Relaxed surfaces of ZnMgSe4 (P21/c)

Miller indices refer to the conventional cell with roughly a = 6.4 Å, b = 6.4 Å, c = 6.4 Å, beta = 90.1°. A slab's termination, or an adsorbate's site, needn't be the most stable one. Unless it was free, the lattice is the bulk crystal's, which may come from another functional.

A (010) slab (4 Mg, 16 Se and 4 Zn atoms), relaxed in r2SCAN+rVV10:
24
Lattice="6.3528 0 0 -0.0013 6.3641 0 0 0 25.2611" pbc="T T F"
Se 0.72 3.883 7.061
Se 4.017 5.718 7.061
Mg 3.19 3.333 7.988
Zn 6.35 6.09 8.08
Se 2.472 0.68 8.326
Se 5.738 2.471 8.44
Se 2.418 3.896 10.417
Se 5.656 5.656 10.408
Mg 3.115 0.088 10.944
Zn 6.296 3.098 10.917
Se 3.862 2.55 11.726
Se 0.626 0.718 11.764
Se 0.626 3.9 13.497
Se 3.861 5.732 13.535
Mg 3.115 3.27 14.317
Zn 6.296 6.28 14.344
Se 2.419 0.714 14.845
Se 5.657 2.474 14.853
Se 5.737 5.653 16.821
Se 2.471 3.862 16.935
Zn 6.35 2.908 17.181
Mg 3.191 0.151 17.273
Se 0.721 0.701 18.2
Se 4.017 2.536 18.2

A (001) slab (4 Mg, 16 Se and 4 Zn atoms), relaxed in r2SCAN+rVV10:
24
Lattice="6.3528 0 0 0 6.3541 0 0 0 25.2627" pbc="T T F"
Se 2.459 2.437 7.047
Se 0.641 5.532 7.07
Mg 3.034 6.331 7.98
Zn 0.269 3.196 8.084
Se 5.691 0.687 8.39
Se 3.91 3.795 8.367
Se 2.424 0.696 10.409
Se 0.672 3.926 10.412
Zn 6.241 0.095 10.888
Mg 3.238 3.216 10.955
Se 3.882 5.723 11.726
Se 5.709 2.49 11.76
Se 2.474 2.546 13.537
Se 0.647 5.667 13.503
Mg 3.118 0.039 14.308
Zn 0.115 3.272 14.375
Se 5.684 0.749 14.851
Se 3.932 3.873 14.854
Se 2.446 0.618 16.896
Se 0.665 3.864 16.873
Zn 6.087 0.019 17.179
Mg 3.322 3.154 17.283
Se 5.715 2.355 18.193
Se 3.897 5.614 18.216

A (100) slab (4 Mg, 16 Se and 4 Zn atoms), relaxed in r2SCAN+rVV10 with the first 12 atoms held:
24
Lattice="6.3541 0 0 0 6.3641 0 0 0 25.2187" pbc="T T F"
Se 2.516 2.514 10.266
Se 0.661 5.697 10.266
Mg 3.177 0.002 10.986
Mg 0 3.184 10.986
Se 5.693 0.672 11.706
Se 3.838 3.854 11.706
Se 2.472 0.701 13.513
Se 0.705 3.883 13.513
Zn 0 0.003 14.163
Zn 3.177 3.185 14.163
Se 5.649 2.486 14.812
Se 3.882 5.669 14.812
Se 2.488 0.888 7.042
Se 0.689 4.07 7.042
Zn 0.241 0.147 7.963
Zn 2.936 3.329 7.963
Se 5.649 2.591 8.306
Se 3.882 5.773 8.306
Se 2.516 2.612 16.746
Se 0.661 5.794 16.746
Mg 3.304 0.07 17.239
Mg 6.227 3.252 17.239
Se 5.701 0.812 18.179
Se 3.83 3.994 18.179

A (102) slab (8 Mg, 32 Se and 8 Zn atoms), relaxed in r2SCAN+rVV10:
48
Lattice="6.3541 0 0 0 14.2092 0 0 0 25.7013" pbc="T T F"
Se 2.438 2.991 7.703
Se 6.092 10.944 7.811
Se 5.861 0.573 8.017
Mg 3.686 11.202 8.097
Se 3.945 7.549 8.176
Se 0.339 2.709 8.725
Zn 3.667 1.299 8.803
Zn 6.097 8.655 8.853
Se 0.671 6.127 9.04
Se 2.435 9.209 8.97
Se 2.53 13.281 9.054
Mg 6.339 12.712 9.79
Mg 3.151 5.747 9.959
Se 5.695 5.352 10.849
Se 3.867 12.459 10.873
Se 4.025 1.969 11.182
Se 5.601 9.055 11.251
Zn 0.166 2.882 11.455
Zn 3.089 9.863 11.453
Se 2.572 3.763 11.719
Se 0.682 0.34 11.807
Se 0.675 10.869 11.769
Se 2.539 7.389 12.009
Mg 6.347 7.06 12.85
Mg 3.17 0.063 12.851
Se 5.716 13.943 13.693
Se 3.86 6.783 13.895
Se 3.852 10.463 13.932
Se 5.749 3.36 13.982
Zn 3.343 4.241 14.246
Zn 6.266 11.469 14.248
Se 0.848 5.154 14.519
Se 2.424 12.277 14.45
Se 0.69 8.873 14.828
Se 2.518 1.771 14.853
Mg 6.328 1.376 15.743
Mg 3.161 8.62 15.911
Se 5.707 8.051 16.647
Se 3.848 0.996 16.661
Se 5.612 12.123 16.731
Zn 2.92 12.677 16.848
Zn 0.49 5.824 16.898
Se 3.516 4.414 16.976
Se 0.768 13.783 17.525
Mg 0.509 10.13 17.604
Se 2.684 6.55 17.684
Se 2.915 10.389 17.891
Se 5.615 4.131 17.998
